Relaxed crystal structures

KAgF4 (I4/mcm), relaxed in PBE:
{"group": "I4/mcm", "cell": {"a": 6.096, "c": 11.666}, "sites": [["K", "4a", 0, 0, 0.25], ["Ag", "4d", 0, 0.5, 0], ["F", "16l", 0.1612, 0.6612, 0.1162]]}

AgPdF6 (P-1), relaxed in PBE:
{"group": "P-1", "cell": {"a": 5.891, "b": 5.781, "c": 5.565, "alpha": 55.19, "beta": 56.21, "gamma": 52.63}, "sites": [["Ag", "1a", 0, 0, 0], ["Pd", "1h", 0.5, 0.5, 0.5], ["F", "2i", 0.7311, 0.1197, 0.4103], ["F", "2i", 0.4127, 0.7395, 0.1129], ["F", "2i", 0.1432, 0.43, 0.7047]]}

Ag(BF4)F (P4/n), relaxed in PBE:
{"group": "P4/n", "origin": 2, "cell": {"a": 6.875, "c": 4.102}, "sites": [["Ag", "2c", 0.25, 0.25, 0.1721], ["F", "2c", 0.25, 0.25, 0.6729], ["B", "2a", 0.25, 0.75, 0], ["F", "8g", 0.3081, 0.5917, 0.1978]]}

AgRuF6 (P42/mcm), relaxed in PBE:
{"group": "P4_2/mcm", "cell": {"a": 5.024, "c": 9.511}, "sites": [["Ag", "2b", 0, 0, 0.25], ["Ru", "2c", 0.5, 0.5, 0], ["F", "4i", 0.2342, 0.2342, 0], ["F", "8o", 0.3098, 0.3098, 0.3606]]}

AgF3 (R-3c), relaxed in PBE:
{"group": "R-3c", "cell": {"a": 5.721, "c": 14.285}, "sites": [["Ag", "6b", 0, 0, 0], ["F", "18e", 0.5602, 0, 0.25]]}

AgF4 (P21/c), relaxed in PBE:
{"group": "P2_1/c", "cell": {"a": 6.116, "b": 5.247, "c": 5.84, "beta": 117.86}, "sites": [["Ag", "2a", 0, 0, 0], ["F", "4e", 0.1186, 0.2504, 0.3076], ["F", "4e", 0.3173, 0.8452, 0.1556]]}

Ag2F9 (P321), relaxed in PBE:
{"group": "P321", "cell": {"a": 5.347, "c": 7.303}, "sites": [["Ag", "2d", "1/3", "2/3", 0.1603], ["F", "3e", 0.6253, 0, 0], ["F", "6g", 0.6533, 0.7221, 0.3064]]}

AgF4 (I41md), relaxed in PBE:
{"group": "I4_1md", "cell": {"a": 7.082, "c": 6.007}, "sites": [["Ag", "4a", 0, 0, 0], ["F", "8b", 0, 0.1901, 0.2456], ["F", "8b", 0, 0.1913, 0.7786]]}

Ag3F14 (I4/m), relaxed in PBE:
{"group": "I4/m", "cell": {"a": 7.735, "c": 9.978}, "sites": [["Ag", "2a", 0, 0, 0], ["Ag", "4c", 0, 0.5, 0], ["F", "4e", 0, 0, 0.1886], ["F", "8h", 0.2658, 0.0976, 0], ["F", "16i", 0.5681, 0.1612, 0.1346]]}

Ag3F13 (P-1), relaxed in PBE:
{"group": "P-1", "cell": {"a": 5.806, "b": 6.595, "c": 8.466, "alpha": 109.11, "beta": 111.4, "gamma": 92.03}, "sites": [["Ag", "1a", 0, 0, 0], ["Ag", "2i", 0.6376, 0.7755, 0.2299], ["F", "1e", 0.5, 0.5, 0], ["F", "2i", 0.7649, 1.0361, 0.4418], ["F", "2i", 0.5479, 0.6223, 0.3586], ["F", "2i", 0.9615, 0.6887, 0.2906], ["F", "2i", 0.1197, 0.2738, 0.1937], ["F", "2i", 0.7185, 0.9376, 0.089], ["F", "2i", 0.3031, 0.8571, 0.1615]]}

Ag3F13 (P1), relaxed in PBE:
{"group": "P1", "cell": {"a": 5.709, "b": 6.868, "c": 7.898, "alpha": 97.86, "beta": 110.27, "gamma": 95.44}, "sites": [["Ag", "1a", 0, 0, 0], ["Ag", "1a", 0.5595, 0.6593, 0.1634], ["Ag", "1a", 0.3965, 0.2493, 0.7495], ["F", "1a", 0.4307, 0.5267, 0.8922], ["F", "1a", 0.6738, 0.7941, 0.4097], ["F", "1a", 0.3876, 0.4356, 0.2176], ["F", "1a", 0.8591, 0.5425, 0.2116], ["F", "1a", 0.1461, 0.1785, 0.23], ["F", "1a", 0.7145, 0.8991, 0.0908], ["F", "1a", 0.2462, 0.7769, 0.1109], ["F", "1a", 0.3557, 0.9985, 0.6036], ["F", "1a", 0.4973, 0.3779, 0.5832], ["F", "1a", 0.0529, 0.2725, 0.6257], ["F", "1a", 0.8541, 0.8188, 0.7762], ["F", "1a", 0.3063, 0.1144, 0.9309], ["F", "1a", 0.7508, 0.2273, 0.8844]]}

NaAgF4 (I4/mcm), relaxed in PBE:
{"group": "I4/mcm", "cell": {"a": 5.688, "c": 10.695}, "sites": [["Na", "4a", 0, 0, 0.25], ["Ag", "4d", 0, 0.5, 0], ["F", "16l", 0.1743, 0.6743, 0.1264]]}
